Relaxed surfaces of K2Cu2GeSe4 (Ibam)

Miller indices refer to the conventional cell with roughly a = 5.5 Å, b = 11.6 Å, c = 13.4 Å. A slab's termination, or an adsorbate's site, needn't be the most stable one. Unless it was free, the lattice is the bulk crystal's, which may come from another functional.

A (001) slab (12 Cu, 6 Ge, 12 K and 24 Se atoms), relaxed in r2SCAN+rVV10 with the first 22 atoms held:
54
Lattice="5.4687 0 0 0 11.6575 0 0 0 35.8018" pbc="T T F"
K 1.477 1.436 14.527
K 4.212 4.393 14.527
K 1.257 7.265 14.527
K 3.992 10.222 14.527
Se 4.222 1.437 16.474
Se 1.488 4.392 16.474
Se 3.981 7.266 16.474
Se 1.246 10.221 16.474
Ge 0 0 17.901
Cu 2.734 2.678 17.901
Cu 0 3.151 17.901
Ge 2.734 5.829 17.901
Cu 0 8.506 17.901
Cu 2.734 8.98 17.901
Se 1.246 1.437 19.328
Se 3.981 4.392 19.328
Se 1.488 7.266 19.328
Se 4.222 10.221 19.328
K 3.992 1.436 21.275
K 1.257 4.393 21.275
K 4.212 7.265 21.275
K 1.477 10.222 21.275
K 1.179 4.335 8.293
K 1.555 10.164 8.293
Se 1.229 1.403 9.685
Se 1.506 7.232 9.685
Se 3.953 4.262 9.765
Se 4.25 10.091 9.765
Ge 5.414 0.005 11.111
Ge 2.789 5.833 11.111
Cu 2.668 2.616 11.176
Cu 0.066 8.445 11.176
Cu 0.017 3.086 11.252
Cu 2.717 8.915 11.252
Se 4.193 1.408 12.59
Se 1.502 4.422 12.561
Se 4.01 7.237 12.59
Se 1.233 10.251 12.561
Se 1.233 1.406 23.24
Se 4.01 4.421 23.212
Se 1.502 7.235 23.24
Se 4.193 10.25 23.212
Cu 2.717 2.742 24.549
Cu 0.017 8.571 24.549
Cu 0.066 3.213 24.626
Cu 2.668 9.041 24.626
Ge 2.789 5.824 24.69
Ge 5.414 11.653 24.69
Se 4.25 1.566 26.037
Se 3.953 7.395 26.037
Se 1.506 4.426 26.117
Se 1.229 10.255 26.117
K 1.555 1.493 27.509
K 1.179 7.322 27.509
